Relaxed structures: Pnma SnS(100) on P-3m1 MgBr2(0001)

3 cells of SnS(100) on 4 of MgBr2(0001), with [010] along [11-20]; the film is strained by −0.2% and −3.5% in the plane and +1.5% along its normal. The learned potential PET-MAD placed the film on the substrate, for up to three pairs of terminations. DFT then relaxed up to 6 Å on each side of the interface, with the rest of the substrate held and the rest of the film rigid, and the same atoms of each slab alone.

The interface (24 Br, 12 Mg, 24 S and 24 Sn atoms), relaxed in r2SCAN+rVV10:
84
Lattice="3.8236 0 0 0 13.2454 0 0 0 53.76" pbc="T T F"
Br 1.914 1.105 7.453
Br 0.002 4.416 7.453
Br 1.914 7.728 7.453
Br 0.002 11.039 7.453
Mg 0 0.002 8.956
Mg 1.912 3.314 8.956
Mg 0 6.625 8.956
Mg 1.912 9.937 8.956
Br 0.003 2.209 10.451
Br 1.914 5.52 10.451
Br 0.003 8.832 10.451
Br 1.914 12.143 10.451
Br 1.912 1.104 13.711
Br 0 4.415 13.711
Br 1.912 7.726 13.711
Br 0 11.038 13.711
Mg 0 0 15.209
Mg 1.912 3.311 15.209
Mg 0 6.623 15.209
Mg 1.912 9.934 15.209
Br 0 2.208 16.706
Br 1.912 5.519 16.706
Br 0 8.83 16.706
Br 1.912 12.142 16.706
Br 1.909 1.09 19.882
Br 3.821 4.447 19.907
Br 3.821 11.011 19.942
Br 1.909 7.733 19.978
Mg 1.91 3.314 21.365
Mg 3.821 13.231 21.387
Mg 3.821 6.63 21.474
Mg 1.909 9.94 21.478
Br 3.822 2.202 22.846
Br 1.909 5.49 22.946
Br 1.908 12.17 22.93
Br 3.82 8.841 22.986
Sn 3.797 11.041 26.331
Sn 3.796 6.605 26.367
Sn 3.794 2.244 26.451
S 1.883 0.448 26.739
S 1.884 9.265 26.695
S 1.884 4.842 26.774
S 3.795 7.07 28.925
S 3.794 11.457 28.91
S 3.794 2.645 29.026
Sn 1.883 8.839 29.283
Sn 1.882 13.218 29.304
Sn 1.882 4.421 29.357
Sn 3.796 1.064 32.015
Sn 3.796 5.479 32.015
Sn 3.796 9.894 32.015
S 1.882 2.813 32.372
S 1.882 7.228 32.372
S 1.882 11.643 32.372
S 3.794 0.608 34.624
S 3.794 5.023 34.624
S 3.794 9.438 34.624
Sn 1.883 3.272 34.979
Sn 1.883 7.687 34.979
Sn 1.883 12.102 34.979
Sn 3.79 2.214 37.675
Sn 3.79 6.629 37.675
Sn 3.79 11.044 37.675
S 1.881 0.466 38.041
S 1.881 4.881 38.041
S 1.881 9.296 38.041
S 3.792 2.674 40.28
S 3.792 7.09 40.28
S 3.792 11.505 40.28
Sn 1.88 0.008 40.647
Sn 1.88 4.423 40.647
Sn 1.88 8.838 40.647
Sn 3.789 1.006 43.379
Sn 3.789 5.422 43.379
Sn 3.789 9.837 43.379
S 1.875 2.77 43.738
S 1.875 7.185 43.738
S 1.875 11.6 43.738
S 3.791 0.551 45.94
S 3.791 4.966 45.94
S 3.791 9.381 45.94
Sn 1.879 3.195 46.317
Sn 1.879 7.61 46.317
Sn 1.879 12.025 46.317

The strained slab of Pnma SnS(100) alone (24 S and 24 Sn atoms), relaxed in r2SCAN+rVV10:
48
Lattice="3.8236 0 0 0 13.2454 0 0 0 33.6" pbc="T T F"
Sn 3.795 2.224 6.815
Sn 3.795 6.638 6.816
Sn 3.795 11.053 6.816
S 1.883 0.461 7.205
S 1.883 4.875 7.204
S 1.883 9.29 7.205
S 3.796 2.657 9.385
S 3.796 7.072 9.386
S 3.796 11.487 9.386
Sn 1.885 0.004 9.776
Sn 1.885 4.42 9.775
Sn 1.885 8.835 9.776
Sn 3.8 1.018 12.487
Sn 3.8 5.433 12.487
Sn 3.8 9.848 12.487
S 1.885 2.767 12.845
S 1.885 7.182 12.845
S 1.885 11.597 12.845
S 3.797 0.562 15.097
S 3.797 4.977 15.097
S 3.797 9.392 15.097
Sn 1.886 3.226 15.452
Sn 1.886 7.641 15.452
Sn 1.886 12.057 15.452
Sn 3.793 2.168 18.148
Sn 3.793 6.583 18.148
Sn 3.793 10.998 18.148
S 1.884 0.421 18.514
S 1.884 4.836 18.514
S 1.884 9.251 18.514
S 3.795 2.629 20.753
S 3.795 7.044 20.753
S 3.795 11.459 20.753
Sn 1.883 4.378 21.119
Sn 1.883 8.793 21.119
Sn 1.883 13.208 21.119
Sn 3.792 0.961 23.851
Sn 3.792 5.376 23.851
Sn 3.792 9.791 23.851
S 1.879 2.724 24.211
S 1.879 7.139 24.211
S 1.879 11.554 24.211
S 3.795 0.506 26.412
S 3.795 4.921 26.412
S 3.795 9.336 26.412
Sn 1.883 3.15 26.79
Sn 1.883 7.565 26.79
Sn 1.883 11.98 26.79
